Relaxed crystal structures

Lu5Co4Ge10 (P4/mbm), relaxed in r2SCAN:
{"group": "P4/mbm", "cell": {"a": 12.536, "c": 4.103}, "sites": [["Lu", "2a", 0, 0, 0], ["Lu", "4h", 0.1106, 0.6106, 0.5], ["Lu", "4h", 0.3234, 0.8234, 0.5], ["Co", "8i", 0.0253, 0.2446, 0], ["Ge", "4g", 0.4303, 0.9303, 0], ["Ge", "8i", 0.1554, 0.8002, 0], ["Ge", "8j", 0.0061, 0.165, 0.5]]}

Y5Ir4Ge10 (P4/mbm), relaxed in r2SCAN:
{"group": "P4/mbm", "cell": {"a": 12.958, "c": 4.331}, "sites": [["Y", "2a", 0, 0, 0], ["Y", "4h", 0.1148, 0.6148, 0.5], ["Y", "4h", 0.3263, 0.8263, 0.5], ["Ir", "8i", 0.02, 0.2451, 0], ["Ge", "4g", 0.4326, 0.9326, 0], ["Ge", "8i", 0.1637, 0.7995, 0], ["Ge", "8j", 0.0052, 0.1565, 0.5]]}

Y5Os4Ge10 (P4/mbm), relaxed in r2SCAN:
{"group": "P4/mbm", "cell": {"a": 13.04, "c": 4.313}, "sites": [["Y", "2a", 0, 0, 0], ["Y", "4h", 0.1171, 0.6171, 0.5], ["Y", "4h", 0.3269, 0.8269, 0.5], ["Os", "8i", 0.0191, 0.2463, 0], ["Ge", "4g", 0.4318, 0.9318, 0], ["Ge", "8i", 0.1639, 0.8004, 0], ["Ge", "8j", 0.0079, 0.1593, 0.5]]}

Ca4La5Ge10 (Cmmm), relaxed in r2SCAN:
{"group": "Cmmm", "cell": {"a": 4.086, "b": 51.743, "c": 4.604}, "sites": [["La", "2a", 0, 0, 0], ["La", "4i", 0, 0.4341, 0], ["La", "4j", 0, 0.1156, 0.5], ["Ca", "4j", 0, 0.3255, 0.5], ["Ca", "4i", 0, 0.2217, 0], ["Ge", "4j", 0, 0.4758, 0.5], ["Ge", "4j", 0, 0.0552, 0.5], ["Ge", "4i", 0, 0.3709, 0], ["Ge", "4i", 0, 0.1618, 0], ["Ge", "4j", 0, 0.2655, 0.5]]}

Ca5La4Ge10 (Amm2), relaxed in r2SCAN:
{"group": "Amm2", "cell": {"a": 4.578, "b": 4.06, "c": 51.866}, "sites": [["La", "2a", 0, 0, 0], ["La", "2a", 0, 0, 0.5668], ["Ca", "2b", 0.5, 0, 0.1157], ["La", "2b", 0.5, 0, 0.675], ["Ca", "2a", 0, 0, 0.2232], ["Ca", "2a", 0, 0, 0.7799], ["Ca", "2b", 0.5, 0, 0.3276], ["Ca", "2b", 0.5, 0, 0.8842], ["La", "2a", 0, 0, 0.4333], ["Ge", "2b", 0.5, 0, 0.5249], ["Ge", "2b", 0.5, 0, 0.0551], ["Ge", "2a", 0, 0, 0.6283], ["Ge", "2a", 0, 0, 0.1608], ["Ge", "2b", 0.5, 0, 0.7358], ["Ge", "2b", 0.5, 0, 0.2675], ["Ge", "2a", 0, 0, 0.84], ["Ge", "2a", 0, 0, 0.3717], ["Ge", "2b", 0.5, 0, 0.945], ["Ge", "2b", 0.5, 0, 0.4753]]}

Ca5Tb4Ge10 (Cmmm), relaxed in r2SCAN:
{"group": "Cmmm", "cell": {"a": 3.971, "b": 50.907, "c": 4.409}, "sites": [["Ca", "2a", 0, 0, 0], ["Tb", "4i", 0, 0.4342, 0], ["Tb", "4j", 0, 0.1136, 0.5], ["Ca", "4j", 0, 0.3278, 0.5], ["Ca", "4i", 0, 0.2205, 0], ["Ge", "4j", 0, 0.4752, 0.5], ["Ge", "4j", 0, 0.0569, 0.5], ["Ge", "4i", 0, 0.3756, 0], ["Ge", "4i", 0, 0.1584, 0], ["Ge", "4j", 0, 0.2658, 0.5]]}

Lu5Ir4Ge10 (P4/mbm), relaxed in r2SCAN:
{"group": "P4/mbm", "cell": {"a": 12.857, "c": 4.25}, "sites": [["Lu", "2a", 0, 0, 0], ["Lu", "4h", 0.1158, 0.6158, 0.5], ["Lu", "4h", 0.3275, 0.8275, 0.5], ["Ir", "8i", 0.019, 0.2462, 0], ["Ge", "4g", 0.4332, 0.9332, 0], ["Ge", "8i", 0.1651, 0.7999, 0], ["Ge", "8j", 0.0072, 0.1538, 0.5]]}

Ca5Lu4Ge10 (Cmmm), relaxed in r2SCAN:
{"group": "Cmmm", "cell": {"a": 3.926, "b": 50.59, "c": 4.325}, "sites": [["Ca", "2a", 0, 0, 0], ["Lu", "4i", 0, 0.4342, 0], ["Lu", "4j", 0, 0.113, 0.5], ["Ca", "4j", 0, 0.3287, 0.5], ["Ca", "4i", 0, 0.2199, 0], ["Ge", "4j", 0, 0.4749, 0.5], ["Ge", "4j", 0, 0.0579, 0.5], ["Ge", "4i", 0, 0.3775, 0], ["Ge", "4i", 0, 0.1569, 0], ["Ge", "4j", 0, 0.266, 0.5]]}

Ca5Tb4Ge10 (Amm2), relaxed in r2SCAN:
{"group": "Amm2", "cell": {"a": 4.426, "b": 3.966, "c": 50.761}, "sites": [["Ca", "2a", 0, 0, 0], ["Tb", "2a", 0, 0, 0.5659], ["Tb", "2b", 0.5, 0, 0.1146], ["Tb", "2b", 0.5, 0, 0.6723], ["Ca", "2a", 0, 0, 0.22], ["Ca", "2a", 0, 0, 0.7783], ["Ca", "2b", 0.5, 0, 0.3269], ["Ca", "2b", 0.5, 0, 0.8851], ["Tb", "2a", 0, 0, 0.4345], ["Ge", "2b", 0.5, 0, 0.5252], ["Ge", "2b", 0.5, 0, 0.0573], ["Ge", "2a", 0, 0, 0.6249], ["Ge", "2a", 0, 0, 0.1603], ["Ge", "2b", 0.5, 0, 0.7325], ["Ge", "2b", 0.5, 0, 0.265], ["Ge", "2a", 0, 0, 0.8403], ["Ge", "2a", 0, 0, 0.3725], ["Ge", "2b", 0.5, 0, 0.9427], ["Ge", "2b", 0.5, 0, 0.4749]]}

Ca5Y4Ge10 (Cmmm), relaxed in r2SCAN:
{"group": "Cmmm", "cell": {"a": 3.968, "b": 50.919, "c": 4.406}, "sites": [["Ca", "2a", 0, 0, 0], ["Y", "4i", 0, 0.4341, 0], ["Y", "4j", 0, 0.1136, 0.5], ["Ca", "4j", 0, 0.3278, 0.5], ["Ca", "4i", 0, 0.2205, 0], ["Ge", "4j", 0, 0.4752, 0.5], ["Ge", "4j", 0, 0.0569, 0.5], ["Ge", "4i", 0, 0.3756, 0], ["Ge", "4i", 0, 0.1584, 0], ["Ge", "4j", 0, 0.2659, 0.5]]}

Ca5Y4Ge10 (Cmmm), relaxed in PBEsol:
{"group": "Cmmm", "cell": {"a": 3.935, "b": 50.581, "c": 4.348}, "sites": [["Ca", "2a", 0, 0, 0], ["Y", "4i", 0, 0.434, 0], ["Y", "4j", 0, 0.1136, 0.5], ["Ca", "4j", 0, 0.3276, 0.5], ["Ca", "4i", 0, 0.2202, 0], ["Ge", "4j", 0, 0.4752, 0.5], ["Ge", "4j", 0, 0.0572, 0.5], ["Ge", "4i", 0, 0.3758, 0], ["Ge", "4i", 0, 0.1582, 0], ["Ge", "4j", 0, 0.266, 0.5]]}

Y5Rh4Ge10 (P4/mbm), relaxed in r2SCAN:
{"group": "P4/mbm", "cell": {"a": 12.987, "c": 4.293}, "sites": [["Y", "2a", 0, 0, 0], ["Y", "4h", 0.1127, 0.6127, 0.5], ["Y", "4h", 0.3252, 0.8252, 0.5], ["Rh", "8i", 0.0214, 0.2446, 0], ["Ge", "4g", 0.4329, 0.9329, 0], ["Ge", "8i", 0.1615, 0.7991, 0], ["Ge", "8j", 0.003, 0.1585, 0.5]]}

Ca5Y4Ge10 (Amm2), relaxed in r2SCAN:
{"group": "Amm2", "cell": {"a": 4.397, "b": 3.965, "c": 51.033}, "sites": [["Ca", "2a", 0, 0, 0], ["Y", "2a", 0, 0, 0.5665], ["Y", "2b", 0.5, 0, 0.114], ["Ca", "2b", 0.5, 0, 0.6729], ["Ca", "2a", 0, 0, 0.2206], ["Y", "2a", 0, 0, 0.7796], ["Y", "2b", 0.5, 0, 0.3262], ["Ca", "2b", 0.5, 0, 0.8851], ["Ca", "2a", 0, 0, 0.4335], ["Ge", "2b", 0.5, 0, 0.5256], ["Ge", "2b", 0.5, 0, 0.0573], ["Ge", "2a", 0, 0, 0.6248], ["Ge", "2a", 0, 0, 0.1586], ["Ge", "2b", 0.5, 0, 0.7348], ["Ge", "2b", 0.5, 0, 0.2684], ["Ge", "2a", 0, 0, 0.8374], ["Ge", "2a", 0, 0, 0.3711], ["Ge", "2b", 0.5, 0, 0.9456], ["Ge", "2b", 0.5, 0, 0.4758]]}

Ca5Y4Ge10 (Amm2), relaxed in r2SCAN:
{"group": "Amm2", "cell": {"a": 3.959, "b": 4.375, "c": 102.531}, "sites": [["Ge", "2a", 0, 0, 0], ["Ge", "2b", 0.5, 0, 0.5019], ["Y", "2b", 0.5, 0, 0.0231], ["Ge", "2a", 0, 0, 0.5308], ["Ge", "2b", 0.5, 0, 0.5469], ["Ca", "2a", 0, 0, 0.0534], ["Ca", "2b", 0.5, 0, 0.5775], ["Ge", "2a", 0, 0, 0.0846], ["Ge", "2b", 0.5, 0, 0.1013], ["Y", "2a", 0, 0, 0.6069], ["Y", "2b", 0.5, 0, 0.1301], ["Ge", "2a", 0, 0, 0.6357], ["Ge", "2b", 0.5, 0, 0.6525], ["Ca", "2a", 0, 0, 0.1593], ["Ca", "2b", 0.5, 0, 0.6833], ["Ge", "2a", 0, 0, 0.1902], ["Ge", "2b", 0.5, 0, 0.2059], ["Ca", "2a", 0, 0, 0.7128], ["Ca", "2b", 0.5, 0, 0.2368], ["Ge", "2a", 0, 0, 0.7436], ["Ge", "2b", 0.5, 0, 0.7604], ["Y", "2a", 0, 0, 0.266], ["Y", "2b", 0.5, 0, 0.7892], ["Ge", "2a", 0, 0, 0.2948], ["Ge", "2b", 0.5, 0, 0.3115], ["Ca", "2a", 0, 0, 0.8186], ["Ca", "2b", 0.5, 0, 0.3424], ["Ge", "2a", 0, 0, 0.8495], ["Ge", "2b", 0.5, 0, 0.8662], ["Y", "2a", 0, 0, 0.3718], ["Y", "2b", 0.5, 0, 0.895], ["Ge", "2a", 0, 0, 0.4006], ["Ge", "2b", 0.5, 0, 0.4174], ["Ca", "2a", 0, 0, 0.9244], ["Ca", "2b", 0.5, 0, 0.4485], ["Ge", "2a", 0, 0, 0.955], ["Ge", "2b", 0.5, 0, 0.9711], ["Y", "2a", 0, 0, 0.4789]]}

Ca5Y4Ge10 (Pm), relaxed in r2SCAN:
{"group": "Pm", "cell": {"a": 4.404, "b": 3.957, "c": 51.072, "beta": 91.91}, "sites": [["Ge", "1a", 0.92, 0, 0], ["Ge", "1b", 0.558, 0.5, 0.0045], ["Y", "1b", 0.0603, 0.5, 0.0449], ["Ge", "1a", 0.5654, 0, 0.0602], ["Ge", "1b", 0.5796, 0.5, 0.0929], ["Ca", "1a", 0.0826, 0, 0.1056], ["Ca", "1b", 0.6036, 0.5, 0.154], ["Ge", "1a", 0.1091, 0, 0.1683], ["Ge", "1b", 0.1217, 0.5, 0.2018], ["Y", "1a", 0.626, 0, 0.2131], ["Y", "1b", 0.1438, 0.5, 0.2596], ["Ge", "1a", 0.6482, 0, 0.2709], ["Ge", "1b", 0.6612, 0.5, 0.3047], ["Ca", "1a", 0.1666, 0, 0.3183], ["Ca", "1b", 0.6858, 0.5, 0.3666], ["Ge", "1a", 0.1912, 0, 0.3802], ["Ge", "1b", 0.2035, 0.5, 0.4118], ["Ca", "1a", 0.709, 0, 0.4254], ["Ca", "1b", 0.2277, 0.5, 0.4736], ["Ge", "1a", 0.7332, 0, 0.4874], ["Ge", "1b", 0.7468, 0.5, 0.5211], ["Y", "1a", 0.2513, 0, 0.5324], ["Y", "1b", 0.7693, 0.5, 0.5789], ["Ge", "1a", 0.2737, 0, 0.5901], ["Ge", "1b", 0.2872, 0.5, 0.6237], ["Ca", "1a", 0.7928, 0, 0.638], ["Ca", "1b", 0.3115, 0.5, 0.6859], ["Ge", "1a", 0.817, 0, 0.6999], ["Ge", "1b", 0.8299, 0.5, 0.7335], ["Y", "1a", 0.3343, 0, 0.7448], ["Y", "1b", 0.8521, 0.5, 0.7913], ["Ge", "1a", 0.3564, 0, 0.8027], ["Ge", "1b", 0.369, 0.5, 0.8362], ["Ca", "1a", 0.8744, 0, 0.8504], ["Ca", "1b", 0.3954, 0.5, 0.8988], ["Ge", "1a", 0.8985, 0, 0.9116], ["Ge", "1b", 0.9127, 0.5, 0.9442], ["Y", "1a", 0.4177, 0, 0.9596]]}
